Relaxed structures from a DFT study of interstitial H at the threading screw (c-type) dislocation in GaN (P63mc)

They can include metastable forms and reference structures, such as a clean host or a free molecule. Learned potentials proposed many of the starting structures, and made any amorphous part.

The defect in the dipole's cell (Ga336HN336, charge +1), relaxed in r2SCAN:
673
Lattice="17.5781 -19.2567 2.5678 20.6375 19.2567 -2.5087 0 0 10.3674" pbc="T T T"
N 16.968 10.532 -1.352
N 15.38 13.299 -1.415
N 23.314 10.563 -1.303
N 24.894 13.332 -1.292
N 20.141 10.551 -1.249
N 18.546 13.312 -1.203
N 21.721 13.325 -1.167
N 20.111 16.086 -0.957
N 23.288 16.096 -0.994
Ga 13.751 8.692 -0.93
Ga 26.517 8.737 -0.876
Ga 15.346 11.447 -0.819
Ga 15.345 5.946 -0.666
Ga 24.921 5.988 -0.665
Ga 16.942 8.698 -0.694
Ga 23.328 8.729 -0.663
Ga 24.922 11.482 -0.729
Ga 20.135 8.715 -0.602
Ga 18.535 11.456 -0.63
Ga 21.73 11.471 -0.601
Ga 16.931 14.205 -0.593
Ga 18.542 5.961 -0.513
Ga 21.732 5.978 -0.51
Ga 20.125 14.212 -0.47
Ga 23.319 14.224 -0.512
N 4.244 3.239 -0.251
Ga 16.954 3.211 -0.331
Ga 20.145 3.224 -0.278
Ga 23.327 3.243 -0.338
Ga 18.514 16.956 -0.255
Ga 21.701 16.965 -0.23
Ga 12.197 0.463 0.017
Ga 15.385 0.468 -0.011
Ga 18.569 0.47 0.003
Ga 21.739 0.482 0.014
Ga 24.881 0.513 -0.006
N 7.492 3.228 0.055
N 32.824 3.271 0.056
N 9.261 0.388 0.232
Ga 2.631 2.287 0.233
Ga 23.382 -2.267 0.378
Ga 5.826 2.286 0.351
Ga 34.457 2.254 0.417
N 28.251 -3.171 0.463
Ga 13.825 -2.279 0.482
N 9.052 5.946 0.495
N 31.235 5.984 0.525
Ga 26.56 -2.246 0.601
N 29.54 3.289 0.71
N 10.62 8.698 0.684
Ga 24.978 -5.025 0.773
N 8.945 -3.141 0.777
N 10.738 3.21 0.802
N 29.654 8.744 0.757
N 7.429 -5.92 0.923
Ga 12.244 -5.015 0.913
Ga 10.633 -2.238 0.938
Ga 9.05 2.383 0.868
Ga 7.394 5.029 0.868
Ga 32.932 5.134 0.905
N 28.026 6.011 0.949
Ga 31.3 2.864 1.04
N 12.222 5.94 0.963
N 13.794 8.692 1.025
Ga 26.567 -7.793 1.068
N 31.373 -3.159 1.107
Ga 8.986 7.774 1.141
N 26.474 8.751 1.079
N 15.391 11.437 1.134
Ga 10.651 -7.759 1.152
Ga 28.151 -5.011 1.167
N 24.894 11.505 1.225
N 5.81 -3.16 1.314
N 15.373 5.916 1.29
N 24.896 5.962 1.291
N 16.965 8.684 1.26
N 23.311 8.725 1.29
N 18.553 11.461 1.323
Ga 29.74 -7.798 1.427
Ga 9.062 -4.976 1.367
N 13.801 3.134 1.432
N 26.494 3.186 1.36
Ga 10.583 5.02 1.384
Ga 29.654 5.141 1.374
N 18.553 5.931 1.441
N 21.729 5.948 1.445
N 20.138 8.705 1.351
N 21.724 11.482 1.352
N 16.977 14.221 1.359
N 23.305 14.257 1.442
Ga 7.476 -7.761 1.507
N 34.512 -3.165 1.494
Ga 29.744 -2.191 1.508
Ga 12.164 7.781 1.525
N 20.137 14.237 1.483
N 16.974 3.163 1.626
N 23.334 3.185 1.619
Ga 28.098 7.846 1.569
Ga 13.757 10.528 1.629
Ga 31.325 -5.04 1.65
N 7.159 -0.369 1.661
N 28.273 0.39 1.695
N 20.155 3.178 1.678
Ga 26.516 10.585 1.725
N 18.548 16.996 1.697
N 21.71 17.004 1.724
Ga 5.874 -5.025 1.786
N 4.159 -0.389 1.804
N 32.852 -0.341 1.829
Ga 26.51 5.068 1.842
Ga 15.347 7.777 1.828
Ga 15.369 13.249 1.816
Ga 7.395 -2.249 1.888
N 1.015 -0.407 1.852
N 36.055 -0.404 1.914
N 15.415 0.394 1.945
Ga 28.101 2.307 1.895
Ga 13.752 5.024 1.86
Ga 24.923 7.82 1.858
Ga 16.951 10.522 1.878
Ga 23.331 10.565 1.927
Ga 24.926 13.327 1.937
N 29.592 -0.227 1.995
N 12.25 0.288 1.972
N 18.591 0.418 1.959
N 21.778 0.426 1.971
N 24.981 0.418 1.957
Ga 12.23 2.218 2.049
Ga 18.544 7.788 1.99
Ga 21.735 7.806 2.001
Ga 20.14 10.545 1.98
Ga 18.544 13.281 2.025
Ga 32.894 -2.288 2.122
Ga 16.949 5.039 2.091
Ga 23.33 5.062 2.091
Ga 21.732 13.303 2.063
Ga 4.246 -2.277 2.186
N 2.615 2.352 2.189
Ga 20.143 5.05 2.161
Ga 23.321 16.06 2.233
N 15.382 -16.032 2.33
N 18.603 -16.023 2.257
N 17.019 -2.335 2.277
N 20.211 -2.325 2.259
N 23.415 -2.322 2.337
Ga 8.803 0.344 2.307
Ga 15.381 2.287 2.313
Ga 24.932 2.316 2.293
N 5.802 2.38 2.3
Ga 20.128 16.039 2.27
N 13.838 -2.36 2.433
Ga 18.563 2.299 2.394
Ga 21.749 2.309 2.397
N 34.434 2.356 2.376
N 17.004 -13.287 2.515
N 20.212 -13.285 2.513
N 18.617 -5.068 2.484
N 21.814 -5.063 2.529
N 18.611 -10.547 2.61
N 17.016 -7.806 2.634
N 20.215 -7.806 2.615
N 15.421 -5.076 2.586
N 26.647 -2.344 2.58
Ga 2.598 0.462 2.589
Ga 5.714 0.475 2.583
N 13.823 -13.253 2.674
N 23.424 -13.292 2.688
N 15.415 -10.536 2.695
N 21.816 -10.548 2.682
N 23.414 -7.804 2.748
N 25.01 -5.054 2.728
Ga 17.006 -0.452 2.698
Ga 20.182 -0.445 2.701
Ga 23.368 -0.434 2.729
Ga 26.567 -0.439 2.748
Ga 34.478 0.444 2.686
Ga 37.653 0.452 2.668
Ga 31.361 0.606 2.655
Ga 17.015 -16.977 2.81
N 13.816 -7.808 2.804
Ga 13.846 -0.457 2.751
N 8.964 2.27 2.824
N 7.422 5.058 2.821
N 25.016 -10.556 2.909
N 12.206 -10.525 2.931
N 12.233 -5.086 2.865
N 10.678 -2.419 2.898
N 31.241 2.519 2.854
N 32.865 5.104 2.856
N 26.602 -7.806 3.023
Ga 18.617 -3.199 2.976
Ga 21.802 -3.191 3.01
Ga 4.202 3.212 2.976
Ga 15.434 -14.224 3.148
Ga 18.613 -14.221 3.067
Ga 21.795 -14.222 3.147
N 10.611 -7.763 3.11
N 28.202 -5.071 3.123
Ga 15.445 -3.205 3.067
Ga 10.716 -0.532 3.104
N 9.032 7.762 3.099
Ga 17.024 -11.465 3.247
Ga 20.205 -11.465 3.242
Ga 17.031 -5.953 3.206
Ga 20.21 -5.951 3.18
Ga 24.997 -3.174 3.178
Ga 18.617 -8.709 3.259
Ga 21.798 -8.709 3.319
Ga 23.39 -5.947 3.303
N 9.009 -4.985 3.328
Ga 7.377 3.178 3.268
N 10.628 4.968 3.345
N 29.625 5.08 3.323
Ga 23.385 -11.471 3.398
Ga 13.848 -11.429 3.41
Ga 15.439 -8.703 3.351
N 29.787 -7.805 3.383
Ga 13.856 -5.963 3.389
Ga 12.303 -3.234 3.366
Ga 32.953 3.248 3.353
Ga 24.974 -8.718 3.528
N 7.431 -7.746 3.464
N 29.921 -2.467 3.451
N 12.206 7.747 3.483
N 28.065 7.818 3.524
Ga 12.243 -8.685 3.584
Ga 26.556 -5.961 3.588
N 31.415 -5.089 3.599
N 13.793 10.52 3.585
Ga 10.654 -11.428 3.713
Ga 10.656 -5.921 3.733
N 5.842 -4.975 3.744
Ga 28.187 -3.243 3.675
Ga 8.98 5.92 3.72
Ga 31.295 5.976 3.749
N 26.486 10.576 3.68
N 7.427 -2.168 3.846
N 27.967 2.277 3.836
N 13.798 4.982 3.817
N 26.464 5.052 3.796
N 15.38 7.758 3.784
N 24.897 7.808 3.812
N 16.97 10.527 3.831
N 15.384 13.288 3.767
Ga 9.063 -8.675 3.916
Ga 28.151 -8.721 3.854
N 18.556 7.775 3.943
Ga 10.573 8.69 3.911
N 20.143 10.548 3.933
N 23.314 10.565 3.881
N 24.894 13.335 3.892
Ga 29.75 -5.978 4.008
Ga 9.079 -3.157 3.981
N 12.243 2.175 3.993
Ga 10.566 3.135 3.995
Ga 29.6 3.273 3.97
N 16.97 5.009 4.045
N 23.308 5.04 4.044
N 21.728 7.794 3.954
Ga 29.701 8.74 3.986
N 18.553 13.303 3.978
N 21.722 13.324 4.017
N 32.993 -2.265 4.06
N 4.251 -2.23 4.141
Ga 29.74 -0.681 4.088
N 20.143 5.025 4.114
Ga 7.477 -5.919 4.151
N 24.876 2.285 4.244
Ga 12.155 5.926 4.19
Ga 28.09 6.006 4.198
N 20.116 16.082 4.226
N 23.29 16.096 4.19
N 15.385 2.246 4.266
N 18.561 2.264 4.348
Ga 13.751 8.69 4.254
Ga 26.512 8.747 4.311
Ga 31.394 -3.31 4.351
N 21.73 2.275 4.351
Ga 15.348 11.44 4.365
Ga 5.894 -3.17 4.54
N 2.64 0.502 4.541
N 5.845 0.536 4.515
Ga 15.345 5.944 4.517
Ga 24.914 5.995 4.522
Ga 16.942 8.696 4.49
Ga 23.325 8.732 4.521
Ga 24.921 11.485 4.455
N 31.324 0.416 4.621
N 34.502 0.488 4.636
N 37.67 0.493 4.622
Ga 26.492 3.263 4.596
Ga 20.135 8.714 4.582
Ga 18.538 11.45 4.553
Ga 21.73 11.47 4.583
Ga 16.94 14.189 4.587
Ga 34.529 -3.24 4.716
N 13.777 -0.507 4.707
N 16.979 -0.49 4.652
N 20.16 -0.482 4.655
N 23.314 -0.479 4.681
N 26.396 -0.485 4.702
Ga 13.744 3.197 4.655
Ga 18.541 5.96 4.671
Ga 21.73 5.978 4.675
Ga 20.128 14.208 4.713
Ga 23.319 14.225 4.671
N 17.001 -16.916 4.767
Ga 23.32 3.245 4.848
N 18.601 -3.225 4.931
Ga 7.505 -0.401 4.9
Ga 28.003 0.504 4.906
N 4.246 3.239 4.933
Ga 16.953 3.211 4.853
Ga 20.142 3.224 4.906
Ga 18.518 16.947 4.928
N 18.604 -14.175 5.021
N 15.394 -3.228 5.023
N 21.805 -3.224 4.966
Ga 32.907 -0.518 5.038
Ga 4.256 -0.448 5.038
Ga 21.703 16.964 4.954
N 15.406 -14.176 5.103
N 21.8 -14.168 5.1
N 20.213 -5.964 5.134
N 25.013 -3.224 5.138
Ga 1.057 -0.462 5.08
Ga 36.089 -0.481 5.14
N 10.463 -0.404 5.085
N 17.007 -11.439 5.201
N 20.208 -11.439 5.194
N 18.611 -8.702 5.212
N 17.007 -5.962 5.16
Ga 12.197 0.463 5.201
Ga 15.385 0.468 5.173
Ga 18.567 0.47 5.187
Ga 21.736 0.482 5.198
Ga 24.876 0.511 5.177
N 7.493 3.227 5.239
N 15.408 -8.695 5.305
N 21.814 -8.707 5.273
N 13.797 -5.956 5.345
N 23.417 -5.968 5.259
N 12.166 -3.201 5.329
N 32.842 3.228 5.281
N 23.41 -11.453 5.352
N 13.811 -11.425 5.364
N 9.261 0.388 5.416
Ga 2.634 2.287 5.417
Ga 18.605 -16.05 5.485
N 12.201 -8.69 5.54
N 25.013 -8.726 5.484
N 26.612 -5.973 5.546
Ga 17.008 -2.281 5.506
Ga 20.195 -2.278 5.487
Ga 5.827 2.285 5.535
Ga 15.429 -16.056 5.551
N 28.231 -3.203 5.632
Ga 23.379 -2.268 5.561
Ga 34.487 2.248 5.609
Ga 17.021 -13.296 5.745
Ga 20.198 -13.295 5.742
N 10.611 -11.445 5.667
N 10.591 -5.926 5.692
Ga 18.613 -5.031 5.714
Ga 13.825 -2.279 5.665
N 9.052 5.943 5.679
N 31.241 5.972 5.703
Ga 18.613 -10.54 5.841
N 28.198 -8.735 5.812
Ga 20.207 -7.786 5.845
Ga 15.428 -5.031 5.817
Ga 21.797 -5.031 5.758
Ga 26.554 -2.254 5.785
Ga 13.859 -13.27 5.92
Ga 23.378 -13.305 5.915
Ga 15.436 -10.53 5.929
Ga 21.795 -10.544 5.911
N 9.021 -8.687 5.871
Ga 17.024 -7.782 5.866
Ga 31.275 2.257 5.869
N 29.609 3.216 5.9
N 10.62 8.693 5.867
N 29.661 8.736 5.942
Ga 13.837 -7.778 6.035
Ga 23.39 -7.792 5.977
N 29.793 -5.966 5.965
Ga 24.975 -5.028 5.955
N 8.945 -3.139 5.961
N 10.739 3.209 5.986
Ga 24.978 -10.562 6.136
N 7.429 -5.917 6.107
Ga 12.244 -5.013 6.096
Ga 10.633 -2.237 6.122
Ga 9.05 2.383 6.052
Ga 7.394 5.028 6.052
Ga 32.888 5.043 6.089
N 12.223 5.938 6.146
N 28.073 5.968 6.15
Ga 12.245 -10.524 6.161
N 13.794 8.687 6.209
Ga 10.651 -7.756 6.337
Ga 26.563 -7.8 6.25
Ga 28.14 -5.036 6.345
N 31.389 -3.188 6.28
Ga 8.985 7.771 6.325
N 26.487 8.736 6.266
N 15.393 11.427 6.318
N 16.967 8.679 6.444
N 24.899 11.5 6.41
N 5.811 -3.159 6.498
Ga 29.72 5.04 6.548
N 15.374 5.914 6.474
N 24.909 5.954 6.476
N 20.142 8.701 6.535
N 23.317 8.721 6.475
N 18.558 11.452 6.506
N 21.727 11.479 6.536
N 16.987 14.196 6.54
Ga 29.74 -7.805 6.611
Ga 9.062 -4.975 6.551
Ga 29.706 -2.293 6.645
N 13.801 3.133 6.616
N 26.51 3.168 6.551
Ga 10.583 5.019 6.567
N 18.555 5.929 6.625
N 21.734 5.945 6.629
N 23.308 14.255 6.626
Ga 7.475 -7.758 6.691
N 34.532 -3.191 6.67
Ga 12.164 7.778 6.709
N 20.139 14.234 6.667
Ga 31.329 -5.057 6.837
N 7.16 -0.368 6.845
N 16.974 3.162 6.81
N 23.338 3.182 6.804
Ga 28.115 7.817 6.75
Ga 13.758 10.523 6.813
N 28.232 0.349 6.872
N 20.157 3.177 6.862
Ga 26.522 10.575 6.908
N 18.545 16.989 6.883
N 21.71 17.003 6.908
Ga 5.874 -5.024 6.97
N 1.018 -0.408 7.036
N 4.16 -0.388 6.988
N 32.9 -0.417 6.996
Ga 13.752 5.023 7.044
Ga 26.529 5.055 7.021
Ga 15.348 7.775 7.012
Ga 24.93 7.813 7.042
Ga 15.373 13.238 7
Ga 7.395 -2.248 7.072
N 36.063 -0.415 7.1
N 15.414 0.393 7.129
N 18.59 0.417 7.143
N 24.974 0.412 7.141
Ga 28.137 2.282 7.058
Ga 16.953 10.517 7.062
Ga 23.334 10.561 7.111
Ga 24.928 13.323 7.12
N 29.507 -0.35 7.172
N 12.25 0.287 7.156
N 21.775 0.425 7.155
Ga 12.23 2.217 7.233
Ga 18.546 7.786 7.174
Ga 21.739 7.803 7.185
Ga 20.143 10.54 7.165
Ga 18.551 13.27 7.21
Ga 21.735 13.301 7.246
Ga 32.915 -2.335 7.29
Ga 16.951 5.038 7.275
Ga 20.145 5.049 7.345
Ga 23.337 5.059 7.275
N 18.609 -16.022 7.44
Ga 4.247 -2.277 7.369
N 20.209 -2.326 7.443
N 2.616 2.352 7.373
Ga 23.321 16.059 7.417
N 15.398 -16.028 7.509
N 17.018 -2.336 7.461
N 23.41 -2.325 7.52
Ga 8.803 0.345 7.491
Ga 15.381 2.286 7.497
Ga 24.938 2.311 7.476
N 5.802 2.381 7.485
Ga 20.129 16.038 7.454
N 13.837 -2.36 7.617
Ga 18.564 2.299 7.578
Ga 21.751 2.308 7.581
N 34.444 2.329 7.567
N 17.002 -13.287 7.699
N 20.211 -13.285 7.697
N 18.615 -5.069 7.668
N 21.811 -5.065 7.712
Ga 31.327 0.418 7.717
N 18.609 -10.548 7.794
N 17.013 -7.809 7.818
N 20.213 -7.807 7.799
N 15.42 -5.077 7.77
N 26.637 -2.354 7.764
Ga 37.654 0.449 7.85
Ga 2.599 0.462 7.772
Ga 5.715 0.475 7.767
N 13.8 -13.28 7.873
N 23.423 -13.294 7.872
N 15.408 -10.545 7.882
N 21.815 -10.549 7.865
N 23.412 -7.807 7.932
N 25.005 -5.061 7.911
Ga 13.845 -0.458 7.935
Ga 17.005 -0.452 7.881
Ga 20.181 -0.446 7.885
Ga 23.364 -0.436 7.913
Ga 26.556 -0.445 7.932
Ga 34.476 0.421 7.864
N 31.237 2.318 7.915
Ga 17.023 -16.976 7.994
N 13.815 -7.81 7.988
N 12.233 -5.087 8.049
N 8.964 2.27 8.008
N 7.422 5.059 8.005
N 32.849 5.061 8.042
N 25.014 -10.562 8.092
N 12.204 -10.53 8.116
N 10.678 -2.42 8.082
N 26.595 -7.822 8.206
Ga 18.615 -3.2 8.16
Ga 21.799 -3.193 8.194
Ga 4.202 3.212 8.16
Ga 15.428 -14.225 8.333
Ga 18.611 -14.221 8.251
Ga 21.794 -14.223 8.331
N 10.611 -7.765 8.294
N 28.18 -5.116 8.302
Ga 15.444 -3.206 8.251
Ga 10.716 -0.533 8.288
N 9.032 7.763 8.283
Ga 17.021 -11.467 8.432
Ga 20.203 -11.466 8.425
Ga 18.616 -8.71 8.443
Ga 17.029 -5.956 8.39
Ga 20.207 -5.952 8.364
Ga 24.988 -3.18 8.361
Ga 32.862 3.172 8.433
Ga 15.435 -8.709 8.535
Ga 21.796 -8.711 8.503
Ga 23.385 -5.95 8.487
N 9.01 -4.987 8.511
Ga 12.302 -3.235 8.55
Ga 7.377 3.178 8.452
N 10.628 4.968 8.529
N 29.651 5.019 8.508
Ga 13.836 -11.453 8.594
Ga 23.383 -11.474 8.582
N 29.786 -7.817 8.567
N 7.434 -7.75 8.648
Ga 13.855 -5.966 8.573
N 29.882 -2.611 8.569
Ga 24.968 -8.726 8.713
N 12.206 7.748 8.667
N 28.073 7.8 8.705
Ga 12.242 -8.691 8.768
Ga 26.538 -5.984 8.777
N 31.418 -5.113 8.787
N 13.792 10.524 8.769
Ga 10.656 -11.45 8.894
Ga 10.656 -5.924 8.917
N 5.843 -4.977 8.927
Ga 28.146 -3.304 8.865
Ga 8.98 5.922 8.904
Ga 31.296 5.955 8.924
N 26.489 10.569 8.863
Ga 28.148 -8.728 9.038
N 7.427 -2.169 9.03
N 27.997 2.245 9.021
N 13.798 4.983 9.001
N 26.471 5.036 8.975
N 15.379 7.76 8.968
N 24.9 7.802 8.996
Ga 9.065 -8.682 9.099
Ga 29.668 3.188 9.107
N 18.556 7.777 9.127
N 21.729 7.794 9.138
Ga 10.574 8.693 9.095
Ga 29.747 -5.991 9.191
Ga 9.079 -3.159 9.165
N 33.008 -2.337 9.237
Ga 29.591 -0.862 9.157
N 12.243 2.176 9.177
Ga 10.566 3.136 9.179
N 16.97 5.01 9.229
N 23.311 5.038 9.227
Ga 29.703 8.732 9.167
Ga 7.478 -5.922 9.335
N 4.251 -2.23 9.325
N 20.144 5.026 9.298
N 24.886 2.283 9.427
Ga 12.155 5.927 9.374
Ga 28.103 5.979 9.358
Ga 31.38 -3.332 9.537
N 15.386 2.246 9.45
N 18.563 2.264 9.532
N 21.734 2.275 9.535
N 31.3 -0.035 9.589
Ga 5.894 -3.171 9.723
N 2.638 0.502 9.725
N 5.844 0.536 9.699
N 16.979 -0.49 9.836
N 20.162 -0.482 9.839
N 34.474 0.476 9.823
N 37.663 0.492 9.805
Ga 13.744 3.197 9.838
Ga 26.515 3.249 9.769
Ga 34.54 -3.274 9.902
N 13.777 -0.507 9.89
N 23.319 -0.479 9.866
N 26.407 -0.477 9.894
N 17.001 -16.918 9.952
N 18.602 -3.225 10.115
Ga 7.504 -0.401 10.084
Ga 28.029 0.494 10.1
H 30.983 0.783 10.097
N 18.603 -14.176 10.205
N 15.394 -3.229 10.207
N 21.807 -3.223 10.15
Ga 32.954 -0.614 10.232
Ga 4.255 -0.448 10.222
N 15.406 -14.186 10.288
N 21.8 -14.167 10.284
N 17.007 -5.964 10.344
N 20.213 -5.964 10.318
N 25.018 -3.221 10.322
Ga 1.054 -0.462 10.264
Ga 36.086 -0.482 10.323
N 10.463 -0.404 10.269
N 17.006 -11.443 10.385
N 20.208 -11.439 10.378
N 18.61 -8.703 10.396
N 23.419 -5.967 10.443
N 23.41 -11.452 10.536
N 13.805 -11.441 10.547
N 15.406 -8.701 10.488
N 21.815 -8.706 10.457
N 13.797 -5.958 10.529
N 12.166 -3.202 10.513
Ga 15.421 -16.065 10.738
Ga 18.603 -16.051 10.668
N 12.2 -8.696 10.725
N 25.015 -8.722 10.67
N 26.618 -5.963 10.736
Ga 17.009 -2.282 10.69
Ga 20.196 -2.278 10.67
Ga 17.018 -13.3 10.927
Ga 20.197 -13.295 10.926
N 10.611 -11.461 10.852
N 10.591 -5.929 10.876
Ga 18.613 -5.032 10.898
Ga 21.798 -5.031 10.942
Ga 18.611 -10.542 11.025
N 28.199 -8.733 10.996
Ga 17.023 -7.785 11.048
Ga 20.207 -7.787 11.029
Ga 15.428 -5.032 11.001
Ga 13.843 -13.296 11.083
Ga 23.378 -13.304 11.099
Ga 15.431 -10.538 11.109
Ga 21.795 -10.544 11.095
N 9.021 -8.694 11.055
N 29.792 -5.959 11.149
Ga 13.836 -7.782 11.218
Ga 23.391 -7.79 11.161
Ga 24.979 -10.559 11.321
Ga 12.244 -10.533 11.341
